Relaxed structures from a DFT study of HfCp(NMe2)3 adsorbed on bare rutile TiO2(110)

They can include metastable forms and reference structures, such as a clean host or a free molecule. Learned potentials proposed many of the starting structures, and made any amorphous part.

A slab (C11H35HfN3O78Ti36), relaxed in r2SCAN+rVV10 with the first 54 atoms held:
164
Lattice="10.9719 0 0 3.3121 10.4601 0 0 0 34" pbc="T T F"
H 0.693 0.504 5
H 3.074 2.247 5
H 5.455 3.991 5
H 7.835 5.734 5
H 10.216 7.477 5
H 12.597 9.221 5
H 6.201 1.511 5.433
O 2.484 1.582 5.391
O 4.865 3.325 5.391
H 8.581 3.255 5.433
H 10.962 4.998 5.433
O 7.245 5.068 5.391
H 2.371 6.741 5.433
O 9.626 6.812 5.391
H 4.751 8.485 5.433
O 12.007 8.555 5.391
H 7.132 10.228 5.433
O 3.415 10.299 5.391
O 6.676 0.872 6.001
O 9.057 2.615 6.001
O 11.438 4.358 6.001
O 2.846 6.102 6.001
O 5.227 7.845 6.001
O 7.608 9.588 6.001
Ti 0 0 7.27
Ti 5.486 0 7.27
O 9.032 0.152 7.27
O 4.321 1.591 7.27
Ti 2.381 1.743 7.27
Ti 7.867 1.743 7.27
O 11.413 1.895 7.27
O 6.701 3.335 7.27
Ti 4.761 3.487 7.27
Ti 10.247 3.487 7.27
O 2.821 3.639 7.27
O 9.082 5.078 7.27
Ti 1.656 5.23 7.27
Ti 7.142 5.23 7.27
O 5.202 5.382 7.27
O 11.463 6.821 7.27
Ti 4.037 6.973 7.27
Ti 9.523 6.973 7.27
O 7.583 7.125 7.27
O 2.871 8.565 7.27
Ti 6.417 8.717 7.27
Ti 11.903 8.717 7.27
O 9.963 8.869 7.27
O 5.252 10.308 7.27
O 6.676 0.872 8.538
O 9.057 2.615 8.538
O 11.438 4.358 8.538
O 2.846 6.102 8.538
O 5.227 7.845 8.538
O 7.608 9.588 8.538
O 2.391 1.714 9.296
O 4.784 3.47 9.292
O 7.163 5.216 9.301
O 9.549 6.957 9.291
O 11.945 8.709 9.296
O 3.339 10.443 9.311
Ti 3.558 2.562 10.409
Ti 10.784 7.854 10.409
O 8.635 0.704 10.542
O 11.017 2.449 10.547
O 2.423 4.18 10.532
Ti 5.97 4.329 10.46
O 4.813 5.917 10.541
Ti 8.371 6.086 10.457
O 7.199 7.662 10.54
O 9.582 9.419 10.528
Ti 1.157 0.796 10.579
Ti 6.704 0.846 10.625
O 4.748 1.025 10.562
O 7.122 2.771 10.559
Ti 11.466 4.33 10.632
O 9.503 4.514 10.563
O 11.885 6.25 10.565
O 3.295 7.98 10.575
Ti 13.189 9.614 10.578
O 5.691 9.735 10.576
Ti 9.081 2.594 10.684
Ti 2.866 6.084 10.666
Ti 5.252 7.817 10.664
Ti 7.631 9.568 10.657
O 2.397 1.767 11.823
O 4.769 3.485 11.829
O 7.162 5.213 11.83
O 9.541 6.975 11.822
O 11.898 8.716 11.83
O 3.326 10.45 11.837
O 6.733 0.858 12.527
O 11.45 4.313 12.537
O 2.865 6.051 12.536
O 5.258 7.8 12.522
O 7.667 9.557 12.52
O 9.082 2.586 12.55
Ti 2.39 1.715 13.612
Ti 4.765 3.476 13.611
Ti 7.196 5.169 13.619
Ti 9.545 6.971 13.601
Ti 11.928 8.716 13.619
O 4.311 1.614 13.934
Ti 7.846 1.663 13.931
O 6.696 3.343 13.939
Ti 10.34 3.482 13.929
O 9.094 5.094 13.922
O 7.64 7.06 13.942
O 2.832 8.534 13.924
O 5.324 10.343 13.867
O 9.036 0.079 14.037
O 11.475 1.856 14.003
O 2.875 3.591 13.982
Ti 1.702 5.24 14.002
O 5.266 5.321 13.967
O 11.455 6.844 13.958
Ti 4.08 6.939 13.979
Ti 6.449 8.682 13.967
O 10.007 8.812 13.976
Ti 8.784 10.43 13.981
Ti 3.37 10.392 14.183
O 6.663 0.892 15.045
O 11.431 4.356 15.072
O 2.878 6.085 15.084
O 5.254 7.835 15.055
O 7.627 9.562 15.072
O 9.041 2.664 15.183
H 7.059 5.795 15.852
N 3.61 10.243 16.051
H 1.525 1.482 16.255
H 13.229 8.673 16.452
H 5.645 10.382 16.601
C 1.395 0.488 16.691
C 7.439 5.336 16.753
H 9.528 6.125 16.886
C 3.146 9.142 16.876
H 10.801 10.233 16.86
H 9.067 0.549 17.006
H 3.921 8.372 16.961
Hf 8.668 3.103 17.17
H 11.524 4.136 17.249
C 8.7 5.602 17.345
C 8.111 0.386 17.522
H 5.637 4.298 17.514
H 5.502 0.918 17.672
C 6.65 4.631 17.68
H 1.176 0.637 17.752
N 7.461 1.65 17.835
H 13.874 9.503 17.882
N 10.358 2.682 18.244
H 1.477 2.966 18.185
C 11.518 3.551 18.17
C 6.152 1.426 18.397
H 11.638 10.274 18.436
H 5.68 2.363 18.687
C 8.668 5.09 18.663
C 7.412 4.474 18.863
H 11.564 4.241 19.029
H 6.213 0.785 19.289
H 9.475 5.13 19.378
C 10.36 1.963 19.501
H 9.496 1.305 19.583
H 11.271 1.355 19.614
H 7.099 3.956 19.757
H 10.34 2.656 20.359

A slab (C11H35HfN3O78Ti36), relaxed in r2SCAN+rVV10 with the first 54 atoms held:
164
Lattice="10.9719 0 0 3.3121 10.4601 0 0 0 34" pbc="T T F"
H 0.693 0.504 5
H 3.074 2.247 5
H 5.455 3.991 5
H 7.835 5.734 5
H 10.216 7.477 5
H 12.597 9.221 5
H 6.201 1.511 5.433
O 2.484 1.582 5.391
O 4.865 3.325 5.391
H 8.581 3.255 5.433
H 10.962 4.998 5.433
O 7.245 5.068 5.391
H 2.371 6.741 5.433
O 9.626 6.812 5.391
H 4.751 8.485 5.433
O 12.007 8.555 5.391
H 7.132 10.228 5.433
O 3.415 10.299 5.391
O 6.676 0.872 6.001
O 9.057 2.615 6.001
O 11.438 4.358 6.001
O 2.846 6.102 6.001
O 5.227 7.845 6.001
O 7.608 9.588 6.001
Ti 0 0 7.27
Ti 5.486 0 7.27
O 9.032 0.152 7.27
O 4.321 1.591 7.27
Ti 2.381 1.743 7.27
Ti 7.867 1.743 7.27
O 11.413 1.895 7.27
O 6.701 3.335 7.27
Ti 4.761 3.487 7.27
Ti 10.247 3.487 7.27
O 2.821 3.639 7.27
O 9.082 5.078 7.27
Ti 1.656 5.23 7.27
Ti 7.142 5.23 7.27
O 5.202 5.382 7.27
O 11.463 6.821 7.27
Ti 4.037 6.973 7.27
Ti 9.523 6.973 7.27
O 7.583 7.125 7.27
O 2.871 8.565 7.27
Ti 6.417 8.717 7.27
Ti 11.903 8.717 7.27
O 9.963 8.869 7.27
O 5.252 10.308 7.27
O 6.676 0.872 8.538
O 9.057 2.615 8.538
O 11.438 4.358 8.538
O 2.846 6.102 8.538
O 5.227 7.845 8.538
O 7.608 9.588 8.538
O 2.383 1.708 9.307
O 4.783 3.468 9.293
O 7.167 5.215 9.303
O 9.55 6.961 9.296
O 11.948 8.716 9.309
O 3.336 10.444 9.329
Ti 3.565 2.563 10.411
Ti 10.781 7.849 10.416
O 8.634 0.697 10.548
O 11.024 2.445 10.547
O 2.43 4.178 10.531
Ti 5.976 4.324 10.456
O 4.816 5.915 10.53
Ti 8.379 6.078 10.459
O 7.201 7.663 10.535
O 9.581 9.413 10.536
Ti 1.165 0.801 10.576
O 4.74 1.024 10.561
O 7.119 2.772 10.56
O 9.503 4.518 10.557
O 11.888 6.259 10.558
O 3.298 7.99 10.573
Ti 13.186 9.603 10.579
O 5.684 9.736 10.581
Ti 6.702 0.845 10.665
Ti 9.085 2.585 10.661
Ti 11.469 4.333 10.653
Ti 2.871 6.082 10.662
Ti 5.261 7.812 10.657
Ti 7.634 9.565 10.666
O 2.399 1.757 11.837
O 4.769 3.481 11.831
O 7.156 5.224 11.837
O 9.541 6.974 11.836
O 11.907 8.713 11.851
O 3.324 10.45 11.887
O 6.701 0.846 12.53
O 9.084 2.586 12.51
O 11.464 4.338 12.519
O 2.879 6.067 12.517
O 5.267 7.786 12.513
O 7.658 9.551 12.524
Ti 2.393 1.723 13.619
Ti 4.772 3.466 13.61
Ti 7.173 5.198 13.621
Ti 9.555 6.963 13.616
Ti 11.926 8.709 13.633
O 6.685 3.35 13.932
O 9.082 5.107 13.93
O 5.273 10.315 13.881
O 9.089 0.092 14.037
O 4.31 1.609 13.956
Ti 7.872 1.731 13.963
O 11.472 1.842 13.997
Ti 10.267 3.479 13.963
O 2.869 3.574 13.965
Ti 1.674 5.199 13.977
O 5.262 5.317 13.98
O 11.463 6.847 13.957
Ti 4.072 6.931 13.971
O 7.639 7.056 13.976
O 2.848 8.549 13.971
Ti 6.465 8.665 13.953
O 10.019 8.813 13.981
Ti 8.816 10.443 14.01
Ti 3.368 10.403 14.065
O 9.028 2.666 15.025
O 2.876 6.061 15.05
O 5.24 7.85 15.039
O 6.707 0.856 15.077
O 11.454 4.34 15.064
O 7.616 9.564 15.067
H 1.899 1.457 16.191
H 11.452 9.382 16.225
N 0.286 0.06 16.252
H 5.713 10.2 16.285
H 9.358 0.996 16.464
H 12.517 6.891 16.527
C 1.666 0.466 16.617
H 10.737 2.085 16.695
C 10.366 1.069 16.852
H 5.08 5.921 16.899
C 11.779 8.905 17.139
C 12.299 7.603 17.309
H 6.494 7.833 17.267
H 3.425 5.889 17.484
H 1.766 0.599 17.704
C 4.432 6.21 17.736
H 10.302 0.962 17.958
N 4.505 7.639 17.96
Hf 3.179 9.159 18.013
C 5.903 8.007 18.174
C 11.685 9.513 18.415
H 6.007 9.056 18.454
H 8.011 0.052 18.611
H 4.776 5.662 18.626
C 12.539 7.413 18.693
H 6.336 7.406 18.986
H 12.948 6.525 19.149
H 11.362 1.674 19.446
C 12.149 8.591 19.377
N 3.908 10.045 19.73
C 0.505 0.937 20.241
H 12.218 8.763 20.44
H 4.309 8.118 20.493
H 1.418 1.202 20.795
C 4.243 9.152 20.831
H 10.634 1.063 20.941
H 5.21 9.427 21.277
H 3.493 9.201 21.636

A slab (C11H35HfN3O78Ti36), relaxed in r2SCAN+rVV10 with the first 54 atoms held:
164
Lattice="10.9719 0 0 3.3121 10.4601 0 0 0 34" pbc="T T F"
H 0.693 0.504 5
H 3.074 2.247 5
H 5.455 3.991 5
H 7.835 5.734 5
H 10.216 7.477 5
H 12.597 9.221 5
H 6.201 1.511 5.433
O 2.484 1.582 5.391
O 4.865 3.325 5.391
H 8.581 3.255 5.433
H 10.962 4.998 5.433
O 7.245 5.068 5.391
H 2.371 6.741 5.433
O 9.626 6.812 5.391
H 4.751 8.485 5.433
O 12.007 8.555 5.391
H 7.132 10.228 5.433
O 3.415 10.299 5.391
O 6.676 0.872 6.001
O 9.057 2.615 6.001
O 11.438 4.358 6.001
O 2.846 6.102 6.001
O 5.227 7.845 6.001
O 7.608 9.588 6.001
Ti 0 0 7.27
Ti 5.486 0 7.27
O 9.032 0.152 7.27
O 4.321 1.591 7.27
Ti 2.381 1.743 7.27
Ti 7.867 1.743 7.27
O 11.413 1.895 7.27
O 6.701 3.335 7.27
Ti 4.761 3.487 7.27
Ti 10.247 3.487 7.27
O 2.821 3.639 7.27
O 9.082 5.078 7.27
Ti 1.656 5.23 7.27
Ti 7.142 5.23 7.27
O 5.202 5.382 7.27
O 11.463 6.821 7.27
Ti 4.037 6.973 7.27
Ti 9.523 6.973 7.27
O 7.583 7.125 7.27
O 2.871 8.565 7.27
Ti 6.417 8.717 7.27
Ti 11.903 8.717 7.27
O 9.963 8.869 7.27
O 5.252 10.308 7.27
O 6.676 0.872 8.538
O 9.057 2.615 8.538
O 11.438 4.358 8.538
O 2.846 6.102 8.538
O 5.227 7.845 8.538
O 7.608 9.588 8.538
O 2.381 1.711 9.305
O 4.784 3.474 9.293
O 7.165 5.218 9.305
O 9.546 6.963 9.297
O 11.944 8.717 9.308
O 3.332 10.449 9.327
Ti 3.564 2.572 10.408
Ti 10.774 7.853 10.417
O 2.429 4.179 10.534
Ti 5.973 4.332 10.46
O 4.815 5.918 10.537
Ti 8.371 6.087 10.461
O 7.198 7.663 10.541
O 9.578 9.414 10.54
O 8.635 0.699 10.555
Ti 1.163 0.809 10.567
O 4.739 1.026 10.559
O 11.021 2.445 10.559
O 7.115 2.773 10.555
O 9.5 4.52 10.554
O 11.885 6.262 10.551
O 3.296 7.992 10.567
Ti 13.176 9.606 10.573
O 5.682 9.739 10.576
Ti 6.697 0.85 10.666
Ti 9.077 2.594 10.665
Ti 11.461 4.339 10.657
Ti 2.865 6.086 10.659
Ti 5.254 7.819 10.662
Ti 7.63 9.571 10.674
O 2.407 1.757 11.827
O 4.773 3.481 11.832
O 7.157 5.224 11.841
O 9.54 6.972 11.84
O 11.903 8.711 11.847
O 3.33 10.435 11.884
O 6.697 0.851 12.531
O 9.059 2.606 12.515
O 11.455 4.359 12.517
O 2.866 6.08 12.516
O 5.26 7.801 12.519
O 7.648 9.553 12.528
Ti 2.375 1.761 13.605
Ti 4.776 3.466 13.611
Ti 7.17 5.202 13.627
Ti 9.548 6.964 13.621
Ti 11.903 8.737 13.629
O 11.453 1.845 13.904
O 9.076 5.109 13.948
O 5.28 10.332 13.885
Ti 5.493 0.001 14.001
O 9.078 0.093 14.007
O 4.304 1.621 13.954
Ti 7.879 1.725 13.981
O 6.688 3.357 13.951
Ti 10.262 3.477 13.959
O 2.867 3.587 13.95
Ti 1.657 5.223 13.986
O 5.26 5.324 13.977
Ti 4.064 6.932 13.959
O 11.451 6.855 13.978
O 7.631 7.064 13.986
O 2.831 8.554 13.98
Ti 6.455 8.675 13.982
O 10.005 8.817 13.985
Ti 3.394 10.385 14.017
O 9.064 2.629 15.045
O 2.882 6.059 15.044
O 6.694 0.862 15.077
O 11.458 4.32 15.061
O 5.216 7.855 15.054
O 7.605 9.588 15.07
H 2.352 0.776 16.056
N 0.34 0.112 16.2
H 1.128 2.113 16.184
H 9.212 0.004 16.512
C 1.408 1.101 16.503
H 12.894 7.722 16.52
H 9.891 1.626 16.732
C 10.074 0.56 16.874
H 7.629 7.849 16.895
H 4.149 6.396 17.029
H 6.192 6.938 17.349
C 13.391 7.696 17.478
H 7.869 10.148 17.469
H 1.601 1.191 17.587
C 3.605 6.981 17.75
C 6.883 7.705 17.687
H 10.109 0.411 17.978
N 6.201 8.955 17.971
Hf 4.219 9.395 18.056
C 7.204 9.957 18.32
H 3.431 0.437 18.623
H 7.414 7.34 18.58
C 12.974 8.321 18.675
H 12.101 8.946 18.798
H 11.016 2 19.046
C 3.932 7.175 19.113
H 7.824 9.606 19.159
N 1.059 0.243 19.645
H 4.791 6.767 19.623
C 2.933 7.998 19.687
C 11.435 1.531 19.936
H 1.215 2.223 20.343
H 5.507 9.232 20.642
H 10.63 1.456 20.684
H 2.898 8.339 20.711
C 5.024 10.192 20.837
H 2.49 0.427 21.184
H 4.316 10.056 21.67

A slab (C11H35HfN3O78Ti36), relaxed in r2SCAN+rVV10 with the first 54 atoms held:
164
Lattice="10.9719 0 0 3.3121 10.4601 0 0 0 34" pbc="T T F"
H 0.693 0.504 5
H 3.074 2.247 5
H 5.455 3.991 5
H 7.835 5.734 5
H 10.216 7.477 5
H 12.597 9.221 5
H 6.201 1.511 5.433
O 2.484 1.582 5.391
O 4.865 3.325 5.391
H 8.581 3.255 5.433
H 10.962 4.998 5.433
O 7.245 5.068 5.391
H 2.371 6.741 5.433
O 9.626 6.812 5.391
H 4.751 8.485 5.433
O 12.007 8.555 5.391
H 7.132 10.228 5.433
O 3.415 10.299 5.391
O 6.676 0.872 6.001
O 9.057 2.615 6.001
O 11.438 4.358 6.001
O 2.846 6.102 6.001
O 5.227 7.845 6.001
O 7.608 9.588 6.001
Ti 0 0 7.27
Ti 5.486 0 7.27
O 9.032 0.152 7.27
O 4.321 1.591 7.27
Ti 2.381 1.743 7.27
Ti 7.867 1.743 7.27
O 11.413 1.895 7.27
O 6.701 3.335 7.27
Ti 4.761 3.487 7.27
Ti 10.247 3.487 7.27
O 2.821 3.639 7.27
O 9.082 5.078 7.27
Ti 1.656 5.23 7.27
Ti 7.142 5.23 7.27
O 5.202 5.382 7.27
O 11.463 6.821 7.27
Ti 4.037 6.973 7.27
Ti 9.523 6.973 7.27
O 7.583 7.125 7.27
O 2.871 8.565 7.27
Ti 6.417 8.717 7.27
Ti 11.903 8.717 7.27
O 9.963 8.869 7.27
O 5.252 10.308 7.27
O 6.676 0.872 8.538
O 9.057 2.615 8.538
O 11.438 4.358 8.538
O 2.846 6.102 8.538
O 5.227 7.845 8.538
O 7.608 9.588 8.538
O 2.404 1.73 9.309
O 4.783 3.472 9.311
O 7.161 5.213 9.308
O 9.54 6.956 9.306
O 11.925 8.704 9.304
O 3.338 10.45 9.307
O 8.646 0.692 10.546
Ti 1.242 0.839 10.479
O 11.024 2.437 10.548
Ti 3.611 2.581 10.479
O 2.432 4.18 10.549
Ti 5.992 4.318 10.483
O 4.812 5.923 10.549
Ti 8.361 6.058 10.476
O 7.194 7.665 10.547
Ti 10.75 7.802 10.46
O 9.575 9.407 10.544
Ti 13.137 9.555 10.459
O 4.742 1.027 10.566
O 7.122 2.77 10.569
O 9.501 4.513 10.564
O 11.88 6.259 10.558
O 3.292 8.003 10.558
O 5.672 9.745 10.564
Ti 6.708 0.836 10.677
Ti 9.091 2.581 10.685
Ti 11.468 4.324 10.678
Ti 2.879 6.07 10.673
Ti 5.258 7.811 10.681
Ti 7.641 9.555 10.676
O 4.772 3.482 11.848
O 9.537 6.97 11.841
O 11.919 8.71 11.84
O 3.325 10.453 11.844
O 2.392 1.736 11.854
O 7.156 5.226 11.85
O 6.707 0.837 12.523
O 9.09 2.59 12.531
O 11.456 4.338 12.525
O 2.865 6.09 12.52
O 5.248 7.822 12.527
O 7.632 9.563 12.524
Ti 9.536 6.965 13.635
Ti 11.925 8.702 13.632
Ti 3.334 10.443 13.637
Ti 2.396 1.742 13.671
Ti 4.781 3.469 13.652
Ti 7.163 5.209 13.668
O 4.319 1.614 13.937
O 6.693 3.343 13.914
O 2.868 3.593 13.942
O 5.239 10.327 13.949
O 9.083 0.096 13.972
Ti 7.893 1.724 14.004
O 11.454 1.837 13.98
Ti 10.266 3.474 14.013
O 9.083 5.107 13.95
Ti 1.675 5.225 13.98
O 5.251 5.325 13.966
O 11.453 6.849 13.954
Ti 4.065 6.953 14.005
O 7.635 7.075 13.964
O 2.861 8.588 13.96
Ti 6.436 8.71 14.002
O 10.016 8.814 13.969
Ti 8.824 10.442 13.992
O 6.694 0.86 15.067
O 9.064 2.616 15.08
O 11.463 4.353 15.073
O 2.86 6.085 15.063
O 5.239 7.839 15.073
O 7.628 9.576 15.068
H 2.738 1.579 15.943
H 7.104 5.142 15.933
H 1.921 3.053 16.562
H 4.809 0.904 16.699
H 6.585 3.598 16.66
C 2.566 2.222 16.841
C 6.903 4.615 16.901
H 12.537 5.19 17.042
H 6.627 7.212 16.973
N 3.825 2.648 17.388
H 7.889 4.567 17.388
H 2.015 1.552 17.521
H 3.272 7.191 17.516
C 4.662 1.467 17.622
N 5.933 5.342 17.662
C 6.41 6.69 17.913
H 5.642 1.745 18.009
C 2.052 5.395 17.982
C 2.938 6.464 18.241
H 4.19 0.786 18.347
Hf 4.322 4.354 18.475
H 7.336 6.676 18.508
H 5.669 7.277 18.452
C 1.913 4.641 19.174
H 1.306 3.754 19.292
C 3.351 6.369 19.592
H 7.128 4.525 19.936
N 5.317 3.477 20.02
H 4.038 7.029 20.101
C 2.714 5.243 20.17
H 3.641 2.271 20.425
H 7.248 2.903 20.643
C 6.615 3.8 20.568
C 4.622 2.514 20.846
H 5.185 1.572 20.922
H 2.834 4.901 21.186
H 6.539 4.223 21.582
H 4.463 2.884 21.871

A slab (C11H35HfN3O78Ti36), relaxed in r2SCAN+rVV10 with the first 54 atoms held:
164
Lattice="10.9719 0 0 3.3121 10.4601 0 0 0 34" pbc="T T F"
H 0.693 0.504 5
H 3.074 2.247 5
H 5.455 3.991 5
H 7.835 5.734 5
H 10.216 7.477 5
H 12.597 9.221 5
H 6.201 1.511 5.433
O 2.484 1.582 5.391
O 4.865 3.325 5.391
H 8.581 3.255 5.433
H 10.962 4.998 5.433
O 7.245 5.068 5.391
H 2.371 6.741 5.433
O 9.626 6.812 5.391
H 4.751 8.485 5.433
O 12.007 8.555 5.391
H 7.132 10.228 5.433
O 3.415 10.299 5.391
O 6.676 0.872 6.001
O 9.057 2.615 6.001
O 11.438 4.358 6.001
O 2.846 6.102 6.001
O 5.227 7.845 6.001
O 7.608 9.588 6.001
Ti 0 0 7.27
Ti 5.486 0 7.27
O 9.032 0.152 7.27
O 4.321 1.591 7.27
Ti 2.381 1.743 7.27
Ti 7.867 1.743 7.27
O 11.413 1.895 7.27
O 6.701 3.335 7.27
Ti 4.761 3.487 7.27
Ti 10.247 3.487 7.27
O 2.821 3.639 7.27
O 9.082 5.078 7.27
Ti 1.656 5.23 7.27
Ti 7.142 5.23 7.27
O 5.202 5.382 7.27
O 11.463 6.821 7.27
Ti 4.037 6.973 7.27
Ti 9.523 6.973 7.27
O 7.583 7.125 7.27
O 2.871 8.565 7.27
Ti 6.417 8.717 7.27
Ti 11.903 8.717 7.27
O 9.963 8.869 7.27
O 5.252 10.308 7.27
O 6.676 0.872 8.538
O 9.057 2.615 8.538
O 11.438 4.358 8.538
O 2.846 6.102 8.538
O 5.227 7.845 8.538
O 7.608 9.588 8.538
O 2.396 1.712 9.297
O 4.784 3.466 9.294
O 7.162 5.214 9.299
O 9.545 6.96 9.288
O 11.946 8.714 9.295
O 3.337 10.441 9.31
Ti 3.564 2.554 10.412
Ti 10.772 7.872 10.406
O 8.638 0.709 10.546
O 11.017 2.448 10.54
O 2.424 4.177 10.524
Ti 5.954 4.346 10.459
O 4.808 5.914 10.542
Ti 8.373 6.084 10.454
O 7.198 7.665 10.544
O 9.581 9.422 10.541
Ti 1.153 0.799 10.579
O 4.75 1.024 10.576
Ti 9.067 2.584 10.601
O 7.129 2.773 10.563
Ti 11.474 4.338 10.597
O 9.5 4.514 10.559
O 11.884 6.251 10.556
O 3.292 7.978 10.585
Ti 13.195 9.603 10.58
O 5.691 9.731 10.579
Ti 6.702 0.858 10.71
Ti 2.856 6.083 10.688
Ti 5.258 7.823 10.672
Ti 7.632 9.569 10.672
O 2.408 1.75 11.827
O 4.777 3.479 11.838
O 7.141 5.226 11.82
O 9.539 6.984 11.811
O 11.887 8.725 11.823
O 3.337 10.446 11.836
O 9.076 2.565 12.532
O 11.486 4.326 12.51
O 2.85 6.029 12.547
O 5.26 7.794 12.527
O 7.66 9.563 12.539
O 6.734 0.871 12.567
Ti 2.404 1.721 13.615
Ti 4.773 3.474 13.621
Ti 7.185 5.199 13.606
Ti 9.562 6.937 13.592
Ti 11.925 8.737 13.614
Ti 10.316 3.406 13.736
O 9.083 5.081 13.808
O 11.457 6.837 13.934
O 2.814 8.499 13.872
O 5.316 10.344 13.939
O 9.076 0.099 14.008
O 4.33 1.618 13.969
O 11.504 1.872 13.971
O 6.708 3.355 13.971
O 2.865 3.587 13.976
Ti 1.673 5.23 14.026
O 5.252 5.316 13.976
Ti 4.066 6.94 13.985
O 7.638 7.051 13.964
Ti 6.467 8.677 13.986
O 10.008 8.807 13.978
Ti 8.824 10.435 14.018
Ti 7.906 1.735 14.058
Ti 3.384 10.364 14.183
O 6.721 0.873 15.102
O 9.145 2.746 15.133
O 11.321 4.353 15.079
O 2.85 6.067 15.094
O 5.232 7.833 15.053
O 7.639 9.558 15.082
H 9.302 7.069 15.966
N 3.431 10.089 16.043
H 7.225 5.331 16.29
H 12.357 9.61 16.251
H 2.139 0.124 16.41
H 1.282 2.355 16.479
H 2.656 3.466 16.645
H 13.497 8.273 16.605
C 9.179 6.335 16.749
C 13.327 9.357 16.688
Hf 10.112 3.891 16.892
C 8.083 5.458 16.937
C 4.595 10.133 16.91
H 7.71 2.018 17.021
C 1.831 2.984 17.192
H 4.883 9.117 17.203
H 13.278 9.617 17.749
H 1.049 0.248 17.812
N 11.927 3.965 17.803
H 8.224 0.572 17.878
C 8.244 1.669 17.903
H 2.265 2.308 17.943
C 10.01 6.25 17.879
N 9.595 2.193 17.966
H 10.931 6.795 18.016
C 8.224 4.857 18.207
H 2.497 5.31 18.31
H 7.545 4.145 18.648
H 7.658 1.965 18.792
C 1.69 4.728 18.781
C 9.422 5.333 18.785
C 10.181 1.816 19.234
H 11.219 2.137 19.3
H 12.018 5.416 19.324
H 10.142 0.725 19.384
H 2.163 4.065 19.522
H 9.822 5.029 19.741
H 9.635 2.258 20.088

A slab (C11H35HfN3O78Ti36), relaxed in r2SCAN+rVV10 with the first 54 atoms held:
164
Lattice="10.9719 0 0 3.3121 10.4601 0 0 0 34" pbc="T T F"
H 0.693 0.504 5
H 3.074 2.247 5
H 5.455 3.991 5
H 7.835 5.734 5
H 10.216 7.477 5
H 12.597 9.221 5
H 6.201 1.511 5.433
O 2.484 1.582 5.391
O 4.865 3.325 5.391
H 8.581 3.255 5.433
H 10.962 4.998 5.433
O 7.245 5.068 5.391
H 2.371 6.741 5.433
O 9.626 6.812 5.391
H 4.751 8.485 5.433
O 12.007 8.555 5.391
H 7.132 10.228 5.433
O 3.415 10.299 5.391
O 6.676 0.872 6.001
O 9.057 2.615 6.001
O 11.438 4.358 6.001
O 2.846 6.102 6.001
O 5.227 7.845 6.001
O 7.608 9.588 6.001
Ti 0 0 7.27
Ti 5.486 0 7.27
O 9.032 0.152 7.27
O 4.321 1.591 7.27
Ti 2.381 1.743 7.27
Ti 7.867 1.743 7.27
O 11.413 1.895 7.27
O 6.701 3.335 7.27
Ti 4.761 3.487 7.27
Ti 10.247 3.487 7.27
O 2.821 3.639 7.27
O 9.082 5.078 7.27
Ti 1.656 5.23 7.27
Ti 7.142 5.23 7.27
O 5.202 5.382 7.27
O 11.463 6.821 7.27
Ti 4.037 6.973 7.27
Ti 9.523 6.973 7.27
O 7.583 7.125 7.27
O 2.871 8.565 7.27
Ti 6.417 8.717 7.27
Ti 11.903 8.717 7.27
O 9.963 8.869 7.27
O 5.252 10.308 7.27
O 6.676 0.872 8.538
O 9.057 2.615 8.538
O 11.438 4.358 8.538
O 2.846 6.102 8.538
O 5.227 7.845 8.538
O 7.608 9.588 8.538
O 2.382 1.72 9.299
O 4.792 3.486 9.289
O 7.16 5.222 9.306
O 9.525 6.954 9.286
O 11.941 8.723 9.293
O 3.332 10.449 9.319
Ti 3.614 2.607 10.378
Ti 10.721 7.818 10.37
O 8.633 0.702 10.549
Ti 1.191 0.829 10.536
O 4.749 1.027 10.542
O 11.018 2.446 10.542
O 2.423 4.184 10.53
O 4.798 5.931 10.547
O 11.881 6.25 10.534
O 7.193 7.687 10.55
O 9.573 9.423 10.536
Ti 13.152 9.586 10.532
Ti 6.693 0.865 10.6
O 7.125 2.759 10.552
Ti 11.46 4.342 10.58
Ti 6.032 4.393 10.57
O 9.512 4.509 10.551
Ti 8.302 6.034 10.571
Ti 2.863 6.085 10.646
Ti 5.255 7.827 10.648
O 3.291 8.001 10.564
O 5.677 9.746 10.564
Ti 9.077 2.593 10.671
Ti 7.635 9.569 10.657
O 2.404 1.746 11.834
O 4.767 3.454 11.815
O 7.161 5.218 11.833
O 9.562 6.974 11.811
O 11.896 8.701 11.813
O 0.004 0.015 11.88
O 6.701 0.882 12.528
O 9.069 2.608 12.542
O 11.444 4.333 12.506
O 2.849 6.076 12.512
O 5.255 7.832 12.512
O 7.638 9.596 12.53
Ti 2.41 1.723 13.61
Ti 4.779 3.478 13.594
Ti 9.531 6.973 13.59
Ti 11.93 8.684 13.587
Ti 10.959 0.016 13.85
O 9.033 0.097 13.937
Ti 7.787 1.697 13.884
Ti 10.326 3.566 13.851
O 5.197 5.312 13.893
O 11.462 6.852 13.948
Ti 4.072 6.952 13.931
O 7.661 7.122 13.904
O 2.864 8.579 13.863
O 5.247 10.336 13.942
O 4.304 1.608 13.97
O 11.471 1.876 13.987
O 6.667 3.323 13.997
O 2.874 3.589 13.956
O 9.113 5.12 13.979
Ti 1.717 5.24 13.976
Ti 6.429 8.697 13.954
O 10.007 8.817 13.959
Ti 8.78 10.414 13.997
Ti 7.154 5.23 14.146
O 11.459 4.354 15.01
O 5.247 7.816 15.046
O 6.705 0.843 15.052
O 2.875 6.114 15.062
O 7.605 9.569 15.081
O 9.125 2.568 15.165
N 7.03 5.389 16.038
H 3.123 8.316 16.248
H 12.481 9.056 16.207
N 14.09 10.442 16.191
H 5.416 4.064 16.312
H 8.771 6.533 16.335
H 1.677 0.948 16.512
H 5.062 9.64 16.519
C 13.496 9.154 16.6
C 1.148 0.042 16.816
C 5.85 4.96 16.762
H 5.078 5.741 16.768
C 7.785 6.378 16.779
H 7.268 7.346 16.802
Hf 9.821 1.835 16.873
H 6.689 2.171 16.974
H 9.815 4.502 17.012
H 11.419 5.147 17.277
H 10.829 10.143 17.351
N 11.262 3.064 17.588
C 10.703 4.407 17.649
C 7.434 1.867 17.69
H 13.428 9.078 17.689
H 6.102 4.713 17.801
H 7.941 6.047 17.815
H 1.075 0.032 17.914
C 7.89 0.547 17.877
H 2.235 3.668 18.079
C 1.454 2.982 18.436
H 1.874 1.978 18.457
C 8.171 2.712 18.552
H 8.072 3.784 18.623
H 10.413 4.672 18.68
C 8.911 0.579 18.866
C 9.075 1.914 19.29
H 12.764 10.19 19.257
H 1.219 3.272 19.474
H 9.788 2.27 20.02
